Relaxed structures from a DFT study of these cases:
- the H-H pair (interstitial H) in Cu (Fm-3m); 108-site supercell
- interstitial H in Cu (Fm-3m); 108-site supercell

They can include metastable forms, forms that only their symmetry keeps from distorting, and reference structures, such as a clean host or a free molecule. Many lattices were held, and may come from another functional. Learned potentials proposed many of the starting structures, and made any amorphous part.

A supercell with interstitial H and interstitial H (108 Cu and 2 H atoms), relaxed in r2SCAN:
110
Lattice="0 0 10.7158 10.7158 0 0 0 10.7158 0" pbc="T T T"
Cu 5.356 1.778 -0.001
Cu 5.356 5.366 -0.001
Cu 7.136 7.15 -0.001
Cu 5.357 8.93 -0.001
Cu 8.929 8.93 -0.001
Cu 7.136 10.71 -0.001
Cu 0.009 1.739 1.794
Cu 3.574 1.778 1.787
Cu 7.129 1.769 1.8
H 0.02 3.572 1.806
Cu 1.831 3.572 1.789
Cu 5.353 3.572 1.794
Cu 8.882 3.572 1.834
Cu 0.009 5.404 1.794
Cu 3.574 5.366 1.787
Cu 7.129 5.375 1.8
Cu 1.794 7.15 1.787
Cu 8.923 7.149 1.793
Cu 5.353 7.151 1.79
Cu 0.001 8.93 1.787
Cu 3.573 8.93 1.787
Cu 7.139 8.93 1.789
Cu 1.794 10.71 1.787
Cu 5.353 10.709 1.79
Cu 8.923 10.711 1.793
Cu 1.798 1.773 3.584
Cu 5.352 1.781 3.579
Cu 8.916 1.769 3.587
Cu 0.003 3.572 3.617
Cu 3.574 3.572 3.58
Cu 7.13 3.572 3.586
Cu 1.798 5.371 3.584
Cu 5.352 5.363 3.579
Cu 8.916 5.375 3.587
Cu 0.001 7.15 3.58
Cu 3.574 7.15 3.575
Cu 7.136 7.153 3.58
Cu 1.787 8.93 3.573
Cu 5.354 8.93 3.576
Cu 8.927 8.93 3.576
Cu 0.001 10.71 3.58
Cu 3.574 10.71 3.575
Cu 7.136 10.707 3.58
Cu 0.001 1.778 5.36
Cu 3.575 1.781 5.361
Cu 7.137 1.781 5.364
Cu 1.794 3.572 5.36
Cu 5.354 3.572 5.362
Cu 8.922 3.572 5.363
Cu 0.001 5.366 5.36
Cu 3.575 5.363 5.361
Cu 7.137 5.363 5.364
Cu 1.789 7.15 5.36
Cu 5.355 7.148 5.36
Cu 8.926 7.151 5.363
Cu 0.001 8.93 5.358
Cu 3.573 8.93 5.359
Cu 7.14 8.93 5.361
Cu 1.789 10.71 5.36
Cu 5.355 10.712 5.36
Cu 8.926 10.709 5.363
Cu 1.793 1.781 7.138
Cu 5.355 1.781 7.141
Cu 8.929 1.778 7.142
Cu 0.008 3.572 7.139
Cu 3.576 3.572 7.14
Cu 7.136 3.572 7.142
Cu 1.793 5.363 7.138
Cu 5.355 5.363 7.141
Cu 8.929 5.366 7.142
Cu 3.574 7.148 7.141
Cu 7.141 7.15 7.142
Cu 0.004 7.151 7.139
Cu 1.79 8.93 7.14
Cu 5.357 8.93 7.143
Cu 8.929 8.93 7.143
Cu 0.004 10.709 7.139
Cu 3.574 10.712 7.141
Cu 7.141 10.71 7.142
Cu 0.014 1.769 8.915
Cu 3.578 1.781 8.923
Cu 7.131 1.773 8.917
Cu 1.8 3.572 8.915
Cu 5.356 3.572 8.922
Cu 8.927 3.572 8.885
Cu 0.014 5.375 8.915
Cu 3.578 5.363 8.923
Cu 7.131 5.371 8.917
Cu 5.356 7.15 8.927
Cu 8.929 7.15 8.922
Cu 1.794 7.153 8.922
Cu 0.003 8.93 8.925
Cu 3.575 8.93 8.926
Cu 7.143 8.93 8.929
Cu 1.794 10.707 8.922
Cu 5.356 10.71 8.927
Cu 8.929 10.71 8.922
Cu 8.921 1.739 10.707
Cu 1.801 1.769 10.702
Cu 0.048 3.572 10.668
Cu 3.577 3.572 10.708
Cu 7.099 3.572 10.713
H 8.91 3.572 10.696
Cu 1.801 5.375 10.702
Cu 8.921 5.404 10.707
Cu 0.007 7.149 10.709
Cu 3.577 7.151 10.712
Cu 1.79 8.93 10.713
Cu 0.007 10.711 10.709
Cu 3.577 10.709 10.712

A supercell with interstitial H and interstitial H (108 Cu and 2 H atoms), relaxed in r2SCAN:
110
Lattice="0 0 10.7158 10.7158 0 0 0 10.7158 0" pbc="T T T"
Cu 1.8 0 1.786
Cu 5.358 0 1.786
Cu 8.916 0 1.786
Cu 0 1.739 1.786
Cu 3.578 1.78 1.786
Cu 7.138 1.78 1.786
H 0 3.561 1.786
Cu 1.831 3.569 1.786
Cu 5.358 3.569 1.786
Cu 8.884 3.569 1.786
Cu 0 5.358 1.786
Cu 3.58 5.358 1.786
Cu 7.136 5.358 1.786
Cu 1.831 7.147 1.786
Cu 5.358 7.146 1.786
Cu 8.884 7.147 1.786
H 0 7.155 1.786
Cu 3.578 8.936 1.786
Cu 7.138 8.936 1.786
Cu 0 8.977 1.786
Cu 0 0 3.586
Cu 3.58 0 3.578
Cu 7.136 0 3.578
Cu 1.798 1.776 3.584
Cu 5.358 1.784 3.575
Cu 8.918 1.776 3.584
Cu 0 3.569 3.617
Cu 3.579 3.568 3.581
Cu 7.137 3.568 3.581
Cu 1.807 5.358 3.593
Cu 5.358 5.358 3.576
Cu 8.909 5.358 3.593
Cu 0 7.147 3.617
Cu 3.579 7.148 3.581
Cu 7.137 7.148 3.581
Cu 1.798 8.94 3.584
Cu 5.358 8.932 3.575
Cu 8.918 8.94 3.584
Cu 1.792 0 5.366
Cu 5.358 0 5.362
Cu 8.924 0 5.366
Cu 0 1.78 5.364
Cu 3.578 1.784 5.364
Cu 7.138 1.784 5.364
Cu 1.795 3.568 5.365
Cu 5.358 3.57 5.362
Cu 8.921 3.568 5.365
Cu 0 5.358 5.366
Cu 3.58 5.358 5.366
Cu 7.136 5.358 5.366
Cu 1.795 7.148 5.365
Cu 5.358 7.145 5.362
Cu 8.921 7.148 5.365
Cu 0 8.936 5.364
Cu 3.578 8.932 5.364
Cu 7.138 8.932 5.364
Cu 0 0 7.144
Cu 3.576 0 7.144
Cu 7.14 0 7.144
Cu 1.789 1.784 7.144
Cu 5.358 1.785 7.144
Cu 8.926 1.784 7.144
Cu 0 3.569 7.144
Cu 3.576 3.57 7.144
Cu 7.14 3.57 7.144
Cu 1.79 5.358 7.144
Cu 5.358 5.358 7.144
Cu 8.925 5.358 7.144
Cu 0 7.146 7.144
Cu 3.576 7.145 7.144
Cu 7.14 7.145 7.144
Cu 1.789 8.932 7.144
Cu 5.358 8.931 7.144
Cu 8.926 8.932 7.144
Cu 1.792 0 8.922
Cu 5.358 0 8.926
Cu 8.924 0 8.922
Cu 0 1.78 8.924
Cu 3.578 1.784 8.924
Cu 7.138 1.784 8.924
Cu 1.795 3.568 8.923
Cu 5.358 3.57 8.926
Cu 8.921 3.568 8.923
Cu 0 5.358 8.922
Cu 3.58 5.358 8.922
Cu 7.136 5.358 8.922
Cu 1.795 7.148 8.923
Cu 5.358 7.145 8.926
Cu 8.921 7.148 8.923
Cu 0 8.936 8.924
Cu 3.578 8.932 8.924
Cu 7.138 8.932 8.924
Cu 0 0 10.702
Cu 3.58 0 10.71
Cu 7.136 0 10.71
Cu 1.798 1.776 10.703
Cu 5.358 1.784 10.712
Cu 8.918 1.776 10.703
Cu 0 3.569 10.67
Cu 3.579 3.568 10.707
Cu 7.137 3.568 10.707
Cu 1.807 5.358 10.695
Cu 5.358 5.358 10.711
Cu 8.909 5.358 10.695
Cu 0 7.147 10.67
Cu 3.579 7.148 10.707
Cu 7.137 7.148 10.707
Cu 1.798 8.94 10.703
Cu 5.358 8.932 10.712
Cu 8.918 8.94 10.703

A supercell with interstitial H and interstitial H (108 Cu and 2 H atoms), relaxed in r2SCAN:
110
Lattice="0 0 10.7158 10.7158 0 0 0 10.7158 0" pbc="T T T"
Cu 1.792 10.713 1.744
Cu 3.587 1.79 1.774
Cu 7.141 1.781 1.784
Cu 10.704 1.753 1.775
H 0.002 3.576 1.788
Cu 1.828 3.574 1.779
Cu 5.363 3.576 1.783
Cu 8.886 3.576 1.784
Cu 3.578 5.364 1.784
Cu 7.141 5.365 1.785
Cu 10.714 5.4 1.784
Cu 1.793 7.144 1.779
Cu 5.362 7.142 1.783
Cu 8.919 7.143 1.783
Cu 3.585 8.919 1.775
Cu 7.142 8.928 1.784
Cu 10.705 8.918 1.775
Cu 5.361 10.713 1.779
Cu 8.92 10.712 1.78
Cu 1.797 1.819 3.583
Cu 5.361 1.791 3.574
Cu 8.915 1.782 3.583
Cu 3.581 3.575 3.578
Cu 7.14 3.574 3.579
Cu 10.709 3.574 3.614
Cu 1.797 5.37 3.583
Cu 5.36 5.36 3.574
Cu 8.917 5.369 3.583
Cu 3.582 7.145 3.575
Cu 7.139 7.146 3.575
Cu 10.709 7.144 3.579
Cu 1.787 8.888 3.573
Cu 5.361 8.923 3.573
Cu 8.924 8.923 3.574
H 1.784 10.712 3.57
Cu 3.616 10.712 3.574
Cu 7.139 10.711 3.575
Cu 10.674 10.713 3.578
Cu 3.587 1.793 5.373
Cu 7.139 1.785 5.364
Cu 10.704 1.79 5.373
Cu 1.792 3.575 5.367
Cu 5.362 3.575 5.363
Cu 8.919 3.576 5.364
Cu 3.578 5.36 5.364
Cu 7.14 5.361 5.364
Cu 10.714 5.364 5.364
Cu 1.789 7.145 5.368
Cu 5.362 7.141 5.363
Cu 8.923 7.144 5.365
Cu 3.584 8.919 5.37
Cu 7.142 8.928 5.362
Cu 10.705 8.919 5.371
Cu 1.788 10.712 5.402
Cu 5.361 10.714 5.366
Cu 8.923 10.712 5.368
Cu 1.788 1.791 7.147
Cu 5.362 1.787 7.148
Cu 8.923 1.787 7.149
Cu 3.577 3.575 7.148
Cu 7.141 3.574 7.146
Cu 10.713 3.576 7.149
Cu 1.788 5.36 7.146
Cu 5.36 5.359 7.146
Cu 8.925 5.36 7.146
Cu 3.577 7.141 7.148
Cu 7.142 7.144 7.146
Cu 10.712 7.142 7.148
Cu 1.787 8.923 7.147
Cu 5.362 8.927 7.148
Cu 8.924 8.927 7.148
Cu 3.58 10.714 7.147
Cu 7.142 10.714 7.146
Cu 10.709 10.713 7.147
Cu 3.578 1.785 8.925
Cu 7.14 1.785 8.926
Cu 10.714 1.781 8.927
Cu 1.793 3.574 8.926
Cu 5.36 3.574 8.927
Cu 8.922 3.574 8.927
Cu 3.578 5.361 8.926
Cu 7.14 5.361 8.926
Cu 10.715 5.365 8.927
Cu 1.789 7.146 8.925
Cu 5.36 7.144 8.928
Cu 8.925 7.147 8.926
Cu 3.576 8.928 8.928
Cu 7.142 8.929 8.928
Cu 10.714 8.928 8.927
Cu 1.789 10.711 8.925
Cu 5.36 10.714 8.928
Cu 8.925 10.712 8.926
Cu 1.797 1.782 10.701
Cu 5.363 1.787 10.709
Cu 8.915 1.779 10.701
Cu 3.579 3.576 10.705
Cu 7.141 3.574 10.708
Cu 10.713 3.576 10.672
Cu 1.797 5.369 10.703
Cu 5.36 5.36 10.711
Cu 8.917 5.368 10.703
Cu 3.579 7.144 10.709
Cu 7.14 7.147 10.711
Cu 10.713 7.143 10.705
Cu 1.788 8.923 10.71
Cu 5.362 8.927 10.71
Cu 8.924 8.928 10.71
Cu 3.582 10.712 10.709
Cu 7.14 10.712 10.711
Cu 10.71 10.712 10.706

A supercell with interstitial H and interstitial H (108 Cu and 2 H atoms), relaxed in r2SCAN:
110
Lattice="0 0 10.7158 10.7158 0 0 0 10.7158 0" pbc="T T T"
Cu 0 0 0
Cu 3.58 0 0
Cu 7.136 0 0
Cu 5.358 1.783 -0.001
Cu 1.808 5.358 0
Cu 5.358 5.358 0
Cu 8.907 5.358 0
Cu 0 7.148 0.036
Cu 3.58 7.148 0.003
Cu 7.136 7.148 0.003
Cu 1.799 8.941 0.009
Cu 5.358 8.932 0.001
Cu 8.917 8.941 0.009
Cu 1.796 0 1.79
Cu 5.358 -0.001 1.788
Cu 8.92 0 1.79
Cu 0 1.744 1.789
Cu 3.577 1.779 1.788
Cu 7.139 1.779 1.788
H 0 3.567 1.791
Cu 1.829 3.567 1.79
Cu 5.358 3.569 1.789
Cu 8.887 3.567 1.79
Cu 0 5.394 1.79
Cu 3.58 5.36 1.79
Cu 7.136 5.36 1.79
Cu 1.799 7.147 1.789
Cu 5.358 7.146 1.788
Cu 8.917 7.147 1.789
Cu 0 8.936 1.79
Cu 3.579 8.932 1.789
Cu 7.137 8.932 1.789
Cu 1.798 1.774 3.584
Cu 5.358 1.783 3.575
Cu 8.918 1.774 3.584
Cu 0 3.569 3.614
Cu 3.577 3.57 3.579
Cu 7.139 3.57 3.579
Cu 1.799 5.366 3.583
Cu 5.358 5.358 3.574
Cu 8.917 5.366 3.583
Cu 0 7.148 3.579
Cu 3.579 7.147 3.574
Cu 7.137 7.147 3.574
Cu 1.791 8.931 3.574
Cu 5.358 8.931 3.573
Cu 8.925 8.931 3.574
Cu 0 10.714 3.579
Cu 3.578 10.713 3.575
Cu 7.138 10.713 3.575
Cu 1.793 0 5.358
Cu 5.358 0 5.358
Cu 8.923 0 5.358
Cu 0 1.779 5.36
Cu 3.578 1.783 5.361
Cu 7.138 1.783 5.361
Cu 1.796 3.568 5.358
Cu 5.358 3.57 5.359
Cu 8.92 3.568 5.358
Cu 0 5.358 5.358
Cu 3.58 5.358 5.358
Cu 7.136 5.358 5.358
Cu 1.796 7.148 5.358
Cu 5.358 7.146 5.357
Cu 8.92 7.148 5.358
Cu 0 8.937 5.356
Cu 3.578 8.933 5.355
Cu 7.138 8.933 5.355
Cu 0 0.002 7.137
Cu 3.578 0.003 7.141
Cu 7.138 0.003 7.141
Cu 1.791 1.784 7.142
Cu 5.358 1.785 7.143
Cu 8.925 1.784 7.142
Cu 0 3.568 7.137
Cu 3.579 3.569 7.141
Cu 7.137 3.569 7.141
Cu 1.799 5.349 7.133
Cu 8.917 5.349 7.133
Cu 5.358 5.357 7.141
Cu 0 7.147 7.102
Cu 3.577 7.146 7.137
Cu 7.139 7.146 7.137
Cu 1.798 8.941 7.132
Cu 5.358 8.933 7.141
Cu 8.918 8.941 7.132
Cu 1.796 0 8.926
Cu 5.358 0.001 8.928
Cu 8.92 0 8.926
Cu 0 1.779 8.926
Cu 3.579 1.783 8.926
Cu 7.137 1.783 8.926
Cu 1.799 3.569 8.927
Cu 5.358 3.57 8.928
Cu 8.917 3.569 8.927
Cu 0 5.322 8.926
Cu 3.58 5.355 8.926
Cu 7.136 5.355 8.926
H 0 7.149 8.925
Cu 1.829 7.148 8.925
Cu 5.358 7.147 8.927
Cu 8.887 7.148 8.925
Cu 3.577 8.937 8.927
Cu 7.139 8.937 8.927
Cu 0 8.972 8.927
Cu 1.799 1.775 10.707
Cu 8.917 1.775 10.707
Cu 0 3.568 10.68
Cu 3.58 3.568 10.713
Cu 7.136 3.568 10.713

A supercell with interstitial H and interstitial H (108 Cu and 2 H atoms), relaxed in r2SCAN:
110
Lattice="0 0 10.7158 10.7158 0 0 0 10.7158 0" pbc="T T T"
Cu 0.07 5.428 1.738
Cu 0.016 1.76 1.792
Cu 3.576 1.777 1.784
Cu 7.118 1.76 1.796
Cu 8.868 3.51 1.8
Cu 1.807 3.566 1.785
Cu 5.353 3.568 1.789
Cu 3.573 5.363 1.784
Cu 7.118 5.374 1.792
Cu 1.807 7.165 1.787
Cu 5.349 7.152 1.786
Cu 8.923 7.164 1.785
Cu 0.005 8.931 1.784
Cu 3.575 8.933 1.785
Cu 7.135 8.934 1.784
Cu 1.794 10.707 1.786
Cu 5.35 10.708 1.786
Cu 8.926 10.711 1.789
H 9.849 4.491 2.683
Cu 1.803 1.769 3.577
Cu 5.347 1.776 3.578
Cu 8.922 1.759 3.587
Cu 0.057 3.517 3.624
Cu 3.573 3.568 3.576
Cu 7.117 3.564 3.587
Cu 1.806 5.367 3.583
Cu 5.351 5.363 3.579
Cu 8.875 5.415 3.624
Cu 0.009 7.164 3.583
Cu 3.577 7.151 3.576
Cu 7.127 7.161 3.577
Cu 1.793 8.935 3.576
Cu 5.352 8.932 3.575
Cu 8.926 8.931 3.576
Cu 0.005 10.709 3.579
Cu 3.574 10.71 3.575
Cu 7.134 10.705 3.578
Cu 0.004 1.77 5.37
Cu 3.575 1.779 5.363
Cu 7.137 1.779 5.361
Cu 1.803 3.57 5.371
Cu 5.349 3.568 5.364
Cu 8.923 3.565 5.374
Cu 0.008 5.366 5.372
Cu 3.577 5.361 5.364
Cu 7.128 5.362 5.37
Cu 1.792 7.15 5.361
Cu 5.353 7.15 5.363
Cu 8.928 7.161 5.371
Cu 0.003 8.935 5.364
Cu 3.574 8.931 5.362
Cu 7.137 8.933 5.363
Cu 1.792 10.71 5.363
Cu 5.354 10.712 5.361
Cu 8.926 10.707 5.364
Cu 1.794 1.778 7.143
Cu 5.353 1.78 7.142
Cu 8.927 1.774 7.143
Cu 0.011 3.57 7.139
Cu 3.575 3.569 7.146
Cu 7.132 3.569 7.143
Cu 1.797 5.364 7.143
Cu 5.352 5.361 7.142
Cu 8.928 5.368 7.139
Cu 3.575 7.149 7.143
Cu 0.006 7.154 7.143
Cu 7.136 7.152 7.143
Cu 1.791 8.933 7.143
Cu 5.355 8.931 7.144
Cu 8.927 8.933 7.146
Cu 0.003 10.71 7.142
Cu 3.574 10.713 7.144
Cu 7.137 10.711 7.142
Cu 0.011 1.772 8.915
Cu 3.573 1.781 8.927
Cu 7.131 1.774 8.917
Cu 1.794 3.57 8.919
Cu 5.354 3.57 8.922
Cu 8.93 3.572 8.881
Cu 0.015 5.373 8.916
Cu 3.576 5.361 8.924
Cu 7.13 5.369 8.915
Cu 5.354 7.15 8.926
Cu 1.796 7.154 8.921
Cu 8.927 7.152 8.919
Cu 0.003 8.934 8.924
Cu 3.574 8.932 8.927
Cu 7.138 8.931 8.927
Cu 1.792 10.712 8.926
Cu 5.353 10.711 8.926
Cu 8.928 10.712 8.922
Cu 8.93 1.74 10.708
Cu 1.79 1.777 10.713
Cu 5.353 1.776 10.711
Cu 0.047 3.569 10.701
Cu 3.576 3.568 10.71
Cu 7.098 3.572 10.708
H 8.935 3.577 10.702
Cu 1.805 5.368 10.699
Cu 5.351 5.364 10.711
Cu 8.927 5.405 10.701
Cu 7.135 7.148 10.713
Cu 0.01 7.163 10.699
Cu 3.577 7.151 10.71
Cu 1.793 8.935 10.71
Cu 5.355 8.931 10.711
Cu 8.926 8.934 10.71
Cu 0.007 10.709 10.711
Cu 3.573 10.713 10.711
Cu 7.134 10.711 10.711
